Relaxed surfaces of ZnTiNb2O8 (P2)

Miller indices refer to the conventional cell with roughly a = 4.7 Å, b = 5.8 Å, c = 5.0 Å, beta = 91.5°. A slab's termination, or an adsorbate's site, needn't be the most stable one. Unless it was free, the lattice is the bulk crystal's, which may come from another functional.

A (11-1) slab (8 Nb, 32 O, 4 Ti and 4 Zn atoms), relaxed in r2SCAN with the first 19 atoms held:
48
Lattice="6.7387 0 0 -3.1839 6.655 0 0 0 26.0016" pbc="T T F"
O 0.133 0.774 11.004
Nb 4.961 0.93 11.41
Nb 3.369 4.294 11.432
O 3.051 0.498 11.459
O 1.926 5.458 11.677
Ti 1.592 1.632 11.837
Zn 0 4.828 11.756
O -1.926 5.047 12.352
O 0.266 2.989 12.568
O 2.918 2.906 12.705
O 5.157 1.088 13.297
O 1.211 0.883 13.634
O 0.133 5.635 13.957
Nb -0.185 2.499 14.385
O 3.051 5.358 14.412
Nb -1.777 5.791 14.364
O -1.629 3.663 14.63
Zn 3.184 3.033 14.71
Ti 1.592 6.493 14.79
O -1.148 4.661 7.482
O 1.462 4.467 7.773
O 3.588 2.586 7.887
O 1.936 0.573 8.444
O -0.1 2.241 8.38
Nb 1.767 2.783 8.486
Nb 0.116 5.828 8.53
Ti 5.048 3.425 8.647
Zn 0.067 0.083 9.029
O 4.799 0.117 9.272
O 3.789 4.758 9.59
O -0.335 4.708 9.872
O 1.939 2.902 10.352
O 4.745 2.619 10.635
O 1.296 3.331 15.314
O 3.509 1.246 15.46
O 6.158 1.178 15.652
O -1.653 5.913 16.236
O 1.238 5.78 16.551
Nb 1.414 3.915 17.212
Nb 3.222 0.762 17.405
O 1.687 1.931 17.512
Zn -0.346 1.563 17.745
O 3.168 4.07 17.821
O -0.224 3.662 17.976
Ti -2.115 5.322 18.023
O 4.53 1.622 18.222
O 3.595 6.533 18.566
O -0.54 6.148 18.655

A (101) slab (16 Nb, 64 O, 8 Ti and 8 Zn atoms), relaxed in r2SCAN:
96
Lattice="6.9223 0 0 0 11.3744 0 0 0 28.2381" pbc="T T F"
O 2.341 7.005 7.136
O 2.715 1.837 7.456
O 3.161 9.978 7.462
O 3.873 4.701 7.675
Zn 1.839 5.277 7.852
O 6.858 5.507 7.854
Nb 3.032 8.229 8.223
O 4.782 1.206 8.386
Ti 3.661 2.993 8.421
Nb 3.078 0.18 8.539
O 4.678 7.222 8.492
Nb 5.357 5.497 8.819
Zn 6.4 0.457 8.934
O 5.64 9.912 8.917
O 1.32 0.383 9.035
O 1.852 3.786 9.147
O 5.447 3.519 9.205
O 1.41 8.513 9.164
O 3.636 11.03 10.328
O 3.455 2.382 10.369
O 3.558 8.417 10.386
O 4.02 5.065 10.546
Nb 5.133 9.577 10.586
O 6.443 5.609 10.748
Ti 1.653 3.064 10.798
Ti 1.689 8.619 10.972
O 6.75 2.695 11.127
Nb 4.923 3.4 11.121
O 6.302 11.245 11.068
O 6.621 8.415 11.161
O 1.712 7.06 11.905
O 1.704 1.405 11.995
O 1.948 4.212 12.162
Zn 3.361 5.921 12.239
Zn 3.349 0.298 12.279
Nb 6.658 6.613 12.272
O 1.777 9.972 12.253
Nb 6.807 0.993 12.45
O 4.884 1.725 12.554
O 4.585 9.962 12.632
O 4.875 4.282 12.833
O 4.882 7.146 12.785
O 0.223 5.594 13.783
O 6.855 8.511 13.835
O 0.018 2.753 13.881
Ti 4.888 8.788 13.943
O 0.072 11.303 13.967
Nb 1.48 3.947 14.109
Nb 1.439 9.634 14.129
Ti 4.954 3.101 14.295
O 2.848 5.616 14.271
O 2.987 2.824 14.404
O 2.902 8.441 14.357
O 2.696 11.281 14.455
O 4.967 9.969 15.405
O 4.96 1.459 15.453
O 5.257 4.275 15.607
O 4.958 7.412 15.684
Nb 3.035 6.68 15.788
Zn 6.481 0.234 15.999
Nb 3.184 0.926 15.966
O 1.142 4.285 15.985
Zn 6.493 5.985 15.959
O 0.971 9.9 16.076
O 1.216 7.092 16.243
O 1.208 1.373 16.333
O 3.221 2.728 17.077
O 3.092 8.382 17.111
Nb 4.918 9.088 17.117
O 3.54 5.558 17.171
Ti 1.231 2.932 17.266
Ti 1.267 8.751 17.44
O 3.398 11.297 17.491
Nb 4.709 3.89 17.653
O 5.822 10.752 17.692
O 6.284 2.73 17.852
O 6.206 5.343 17.91
O 6.387 8.069 17.87
O 4.395 9.206 19.034
O 1.51 2.825 19.074
O 1.067 9.473 19.091
O 1.6 6.071 19.203
O 4.202 4.225 19.321
Zn 3.442 6.144 19.304
Nb 4.485 11.184 19.419
O 5.164 1.535 19.746
Nb 6.764 5.867 19.699
Ti 6.181 8.68 19.817
O 5.06 6.893 19.852
Nb 6.81 2.542 20.015
Zn 1.08 10.964 20.386
O 2.984 11.194 20.384
O 5.969 10.388 20.563
O 6.681 4.291 20.776
O 0.205 7.525 20.782
O 0.579 1.318 21.102

A (11-1) slab (8 Nb, 32 O, 4 Ti and 4 Zn atoms), relaxed in r2SCAN with the first 21 atoms held:
48
Lattice="6.7387 0 0 -3.1839 6.655 0 0 0 27.3234" pbc="T T F"
O 4.766 2.678 11.41
O 0.133 0.774 11.733
Nb 4.961 0.93 12.139
O 3.051 0.498 12.188
Nb 3.369 4.294 12.161
O 1.926 5.458 12.406
Zn 0 4.828 12.485
Ti 1.592 1.632 12.566
O -1.926 5.047 13.082
O 0.266 2.989 13.297
O 2.918 2.906 13.434
O 5.157 1.088 14.026
O 1.211 0.883 14.363
O 0.133 5.635 14.687
Nb -0.185 2.499 15.115
O 3.051 5.358 15.141
Nb -1.777 5.791 15.093
Zn 3.184 3.033 15.439
O -1.629 3.663 15.359
Ti 1.592 6.493 15.52
O 1.258 3.252 16.035
O 0.507 6.475 7.28
O 1.531 4.466 8.628
O 3.722 2.66 8.683
Nb 0.378 6.223 8.961
O -0.088 2.356 9.069
O 1.892 0.678 9.193
Nb 1.889 2.807 9.218
Ti -1.537 3.284 9.661
Zn 0.189 0.021 9.804
O 4.957 0.328 10.076
O -0.551 4.795 10.07
O 3.719 4.751 10.357
O 1.933 2.904 11.118
O 3.496 1.255 16.316
O 6.155 1.085 16.374
O -1.514 5.99 16.945
O 1.2 5.766 17.332
O 3.487 3.972 17.896
Nb 3.126 0.736 18.166
Zn -0.351 1.564 18.258
O -0.4 3.543 18.258
Nb 1.606 4.076 18.312
Ti -1.666 4.771 18.35
O 1.636 1.94 18.487
O 4.624 1.29 18.993
O -0.962 6.075 19.366
O 1.702 4.618 19.925

A (10-1) slab (6 Nb, 24 O, 3 Ti and 3 Zn atoms), relaxed in r2SCAN with the first 12 atoms held:
36
Lattice="5.6872 0 0 0 6.7387 0 0 0 24.0819" pbc="T T F"
O 0.459 1.629 10.846
O 3.253 1.582 11.044
Nb 5.024 0.185 11.242
Zn 5.649 3.555 11.242
O 3.253 5.528 11.439
O 0.459 5.481 11.637
O 1.795 3.422 12.704
O 4.5 3.289 12.89
O 4.5 0.637 13.05
Ti 2.96 1.963 12.97
Nb 2.139 5.332 12.97
O 1.795 0.503 13.236
O 0.22 4.869 7.28
O 3.334 4.631 7.666
O 0.459 1.883 7.982
O 3.399 2.03 8.029
Nb 4.976 3.464 7.965
Zn 0.121 6.654 8.002
O 1.782 6.627 9.141
Ti 2.945 5.167 9.296
Nb 2.2 1.834 9.374
O 4.476 6.49 9.451
O 1.752 3.671 9.699
O 4.584 3.884 9.704
O 0.437 5.14 14.408
O 3.277 5.108 14.521
Zn 5.514 0.3 14.644
Nb 5.065 3.61 14.719
O 3.314 2.399 14.857
O 0.544 2.128 15.269
O 4.132 0.343 16.189
Nb 2.246 1.547 16.246
Ti 3.309 5.532 16.321
O 4.542 4.168 16.494
O 1.73 6.455 16.693
O 2.337 2.54 17.628

A (120) slab (10 Nb, 40 O, 5 Ti and 5 Zn atoms), relaxed in r2SCAN with the first 20 atoms held:
60
Lattice="4.958 0 0 0.2529 10.9823 0 0 0 26.9399" pbc="T T F"
Zn 0.253 10.963 11.278
O 1.085 7.518 12.02
Nb 2.669 8.63 11.96
O 0.924 1.905 12.255
O 1.678 4.648 12.3
O 1.909 10.314 12.252
Ti 5.021 3.542 12.627
Nb 2.479 1.108 13.141
O 4.126 5.179 13.435
O 4.287 10.936 13.437
O 3.406 2.74 13.455
O 3.428 8.108 13.588
Zn 5.084 6.944 13.711
Nb 2.542 4.611 14.393
O 0.958 3.5 14.452
O 1.552 0.629 14.733
O 1.783 6.296 14.685
O 1.05 8.869 14.688
Ti 5.148 10.506 15.06
Nb 2.605 8.071 15.573
O 1.735 9.898 7.443
O 1.913 1.711 7.612
Ti 0.642 0.557 8.023
O 4.191 8.012 8.519
O 4.053 10.938 8.54
O 4.486 2.306 8.568
Nb 2.987 9.396 8.747
O 3.512 5.193 8.912
Zn 0.148 4.086 9.136
Nb 2.862 1.832 9.392
O 1.371 0.315 9.656
O 1.851 3.34 9.805
O 1.019 5.925 9.765
O 1.724 8.619 9.964
Ti 0.176 7.494 10.15
Nb 2.717 5.18 10.537
O 4.094 9.32 10.756
O 4.16 3.908 11.046
O 3.382 1.173 11.127
O 3.575 6.844 11.104
O 3.974 1.159 15.842
O 3.52 9.691 15.908
Zn 4.943 2.837 15.977
O 4.047 6.934 16.049
O 3.286 4.021 16.083
Nb 2.396 0.589 16.861
O 1.057 10.468 16.902
O 1.545 2.269 17.117
O 1.509 7.701 17.189
O 0.564 4.74 17.491
Ti 4.775 6.426 17.824
Nb 2.311 4.052 17.913
O 3.237 0.191 18.392
O 3.164 5.788 18.388
Zn 4.948 9.97 18.518
O 3.988 8.199 18.56
Nb 2.167 7.803 19.002
O 2.69 3.241 19.362
O 0.863 6.522 19.429
O 1.467 9.334 19.598

A (010) slab (16 Nb, 64 O, 8 Ti and 8 Zn atoms), relaxed in r2SCAN with the first 36 atoms held:
96
Lattice="6.7387 0 0 0.7417 13.8247 0 0 0 26.6518" pbc="T T F"
O 6.473 1.648 11.928
O 3.82 1.808 11.928
O 3.289 5.104 11.928
O 0.637 5.264 11.928
O 6.844 8.56 11.928
O 4.191 8.72 11.928
O 3.66 12.017 11.928
O 1.007 12.177 11.928
Nb 3.369 0 12.453
Nb 0.185 3.456 12.453
Nb 3.74 6.912 12.453
Nb 0.556 10.369 12.453
Zn 0 0 13.077
Zn 3.555 3.456 13.077
Zn 0.371 6.912 13.077
Zn 3.926 10.369 13.077
O 1.926 0.395 13.575
O 1.629 3.061 13.575
O 5.481 3.852 13.575
O 5.184 6.517 13.575
O 2.297 7.308 13.575
O 2 9.973 13.575
O 5.852 10.764 13.575
O 5.554 13.429 13.575
O 6.606 1.462 14.91
O 3.687 1.994 14.91
O 3.422 4.918 14.91
O 0.503 5.45 14.91
O 6.977 8.374 14.91
O 4.058 8.907 14.91
O 3.793 11.83 14.91
O 0.874 12.363 14.91
Nb 1.777 1.728 15.254
Nb 5.332 5.184 15.254
Nb 2.148 8.64 15.254
Nb 5.703 12.097 15.254
O 1.699 0.823 7.775
O 5.782 13.002 7.775
Zn 0 0 7.91
O 6.544 1.599 9.241
O 3.734 2.073 9.214
O 3.52 5.101 9.179
O 0.286 5.32 9.158
O 7.194 8.505 9.158
O 3.96 8.723 9.179
O 3.746 11.752 9.214
O 0.936 12.226 9.241
Nb 1.942 1.604 9.405
Nb 5.539 12.221 9.405
Nb 5.297 5.202 9.859
Nb 2.184 8.623 9.859
Ti 1.935 5.073 10.349
Ti 5.545 8.752 10.349
Ti 5.174 1.73 10.411
Ti 2.307 12.094 10.411
O 1.571 3.295 10.523
O 5.909 10.529 10.523
O 1.994 0.182 10.627
O 5.487 13.642 10.627
O 5.468 3.639 10.825
O 5.198 6.794 10.768
O 2.283 7.031 10.768
O 2.013 10.186 10.825
Ti 5.315 1.817 16.076
Ti 2.165 12.008 16.076
Ti 1.969 5.207 16.191
Ti 5.511 8.617 16.191
O 5.131 6.724 16.349
O 2.349 7.101 16.349
O 1.609 3.164 16.372
O 5.451 3.66 16.374
O 2.03 10.165 16.374
O 5.871 10.661 16.372
O 2 0.161 16.46
O 5.481 13.663 16.46
O 6.258 1.691 17.613
O 3.268 5.062 17.633
O 0.55 5.244 17.578
O 6.931 8.581 17.578
O 4.212 8.763 17.633
O 1.222 12.134 17.613
Nb 3.369 0 17.844
Nb 3.74 6.912 18.247
Nb 6.747 3.492 18.317
Nb 0.734 10.333 18.317
O 3.533 1.542 18.698
Zn 0.371 6.912 18.693
O 3.947 12.283 18.698
Zn 3.367 3.551 18.976
Zn 4.113 10.274 18.976
O 5.277 3.748 19.326
O 5.234 6.726 19.255
O 2.246 7.099 19.255
O 2.204 10.076 19.326
O 1.481 3.311 19.36
O 5.999 10.514 19.36
